Relaxed structures from a DFT study of W substituting for Al at the Σ5 (310)[001] symmetric tilt grain boundary in L12 Al3Sc

They can include metastable forms and reference structures, such as a clean host or a free molecule. Learned potentials proposed many of the starting structures, and made any amorphous part.

A slab (Al131Sc44W), relaxed in r2SCAN with the first 24 atoms held:
176
Lattice="8.1732 0 0 4.0866 12.923 0 0 0 42.1" pbc="T T F"
Al 3.065 2.261 19.645
Al 7.152 2.261 19.645
Al 3.065 8.894 19.55
Al 7.152 8.894 19.55
Sc 5.108 10.706 20.662
Sc 9.195 10.706 20.662
Al 7.152 12.741 20.888
Al 11.238 12.741 20.888
Sc 5.108 3.992 20.997
Sc 9.195 3.992 20.997
Al 3.065 6.126 21.046
Al 7.152 6.126 21.046
Al 3.065 8.679 22.084
Al 7.152 8.679 22.084
Al 3.065 2.187 22.296
Al 7.152 2.187 22.296
Al 5.108 6.667 22.637
Al 9.195 6.667 22.637
Al 1.022 0.276 22.675
Al 5.108 0.276 22.675
Al 3.065 4.716 23.289
Al 7.152 4.716 23.289
Sc 7.152 11.261 23.374
Sc 11.238 11.261 23.374
Al 9.199 6.645 6.5
Al 5.109 6.704 6.563
Sc 3.046 8.862 6.76
Sc 7.175 8.863 6.758
Al 9.19 4.221 7.45
Al 5.111 4.266 7.513
Al 5.111 10.726 7.681
Al 9.197 10.779 7.717
Al 7.133 12.47 8.065
Al 11.261 12.468 8.066
Al 3.025 6.303 8.205
Al 7.196 6.303 8.203
Sc 1.024 1.595 8.63
Sc 5.111 1.633 8.626
W 9.196 8.267 8.707
Al 5.107 8.19 8.842
Al 3.057 3.62 9.286
Al 7.16 3.618 9.285
Al 7.192 10.008 9.439
Al 11.202 10.008 9.437
Sc 9.196 5.574 10.124
Al 5.109 11.98 10.08
Al 9.196 12.03 10.094
Sc 5.109 5.582 10.15
Al 3.067 1.022 10.622
Al 7.153 1.022 10.624
Al 3 7.537 10.668
Al 7.22 7.537 10.668
Al 1.023 2.965 11.29
Al 5.111 2.968 11.303
Sc 5.11 9.407 11.469
Sc 9.197 9.44 11.453
Al 3.062 4.897 12.01
Al 7.158 4.896 12.01
Al 7.149 11.375 11.991
Al 11.244 11.375 11.99
Sc 1.024 0.381 12.607
Sc 5.109 0.391 12.618
Al 5.111 6.838 12.696
Al 9.197 6.835 12.708
Al 3.065 2.328 13.261
Al 7.154 2.328 13.262
Al 3.064 8.774 13.345
Al 7.154 8.773 13.345
Sc 5.11 4.264 13.961
Sc 9.196 4.253 13.967
Al 5.11 10.732 13.972
Al 9.197 10.734 13.973
Al 3.066 6.193 14.627
Al 7.154 6.194 14.627
Al 7.153 12.672 14.576
Al 11.239 12.672 14.577
Al 1.023 1.68 15.213
Al 5.109 1.685 15.215
Sc 5.11 8.143 15.28
Sc 9.197 8.142 15.292
Al 3.068 3.63 15.899
Al 7.151 3.63 15.899
Al 7.154 10.084 15.925
Al 11.239 10.084 15.925
Sc 5.109 12.04 16.526
Sc 9.196 12.04 16.529
Al 5.109 5.566 16.608
Al 9.196 5.565 16.608
Al 3.066 1.031 17.15
Al 7.152 1.031 17.151
Al 3.067 7.46 17.225
Al 7.15 7.459 17.225
Sc 1.022 2.965 17.765
Sc 5.109 2.966 17.766
Al 5.109 9.492 17.874
Al 9.195 9.494 17.875
Al 7.153 11.411 18.505
Al 11.24 11.411 18.505
Al 3.066 4.865 18.622
Al 7.153 4.865 18.623
Al 1.022 0.451 19.176
Al 5.109 0.453 19.176
Sc 5.109 6.91 19.228
Sc 9.195 6.91 19.225
Al 1.021 2.923 23.929
Al 5.107 2.923 23.93
Al 5.109 9.308 23.863
Al 9.196 9.308 23.864
Sc 3.065 7.354 24.645
Sc 7.151 7.354 24.644
Al 3.064 0.915 24.687
Al 7.15 0.916 24.687
Al 5.108 5.429 25.287
Al 9.194 5.429 25.287
Al 5.109 11.904 25.281
Al 9.196 11.904 25.281
Al 7.152 9.946 25.919
Al 11.239 9.946 25.919
Sc 3.063 3.516 25.959
Sc 7.15 3.516 25.959
Al 1.021 1.565 26.587
Al 5.107 1.565 26.587
Al 5.109 8.013 26.576
Al 9.195 8.012 26.576
Al 3.064 6.08 27.248
Al 7.15 6.079 27.248
Sc 7.152 12.541 27.222
Sc 11.239 12.541 27.222
Al 5.107 4.146 27.904
Al 9.194 4.147 27.904
Al 5.108 10.598 27.869
Al 9.195 10.597 27.869
Al 3.064 2.208 28.545
Al 7.151 2.208 28.545
Sc 3.065 8.655 28.533
Sc 7.151 8.655 28.533
Al 1.022 0.277 29.17
Al 5.109 0.277 29.17
Al 5.108 6.728 29.181
Al 9.195 6.728 29.181
Al 7.152 11.251 29.813
Al 11.239 11.251 29.813
Sc 3.065 4.792 29.867
Sc 7.151 4.792 29.867
Al 1.022 2.85 30.499
Al 5.109 2.85 30.499
Al 5.108 9.302 30.47
Al 9.195 9.302 30.47
Sc 3.065 0.908 31.115
Sc 7.152 0.908 31.115
Al 3.065 7.377 31.182
Al 7.151 7.377 31.182
Al 5.109 11.907 31.744
Al 9.195 11.907 31.744
Al 5.108 5.423 31.834
Al 9.195 5.423 31.834
Sc 7.152 9.974 32.37
Sc 11.239 9.974 32.37
Al 3.064 3.472 32.479
Al 7.151 3.472 32.479
Al 1.022 1.521 33.118
Al 5.109 1.521 33.118
Al 5.107 8.035 33.091
Al 9.194 8.035 33.09
Sc 3.064 6.076 33.779
Sc 7.151 6.076 33.779
Al 7.152 12.477 33.858
Al 11.238 12.477 33.858
Al 5.108 4.103 34.297
Al 9.195 4.103 34.297
Al 5.11 10.726 34.256
Al 9.197 10.726 34.256
Sc 3.064 2.189 35.085
Sc 7.151 2.189 35.085
Al 1.02 0.213 35.594
Al 5.106 0.213 35.593
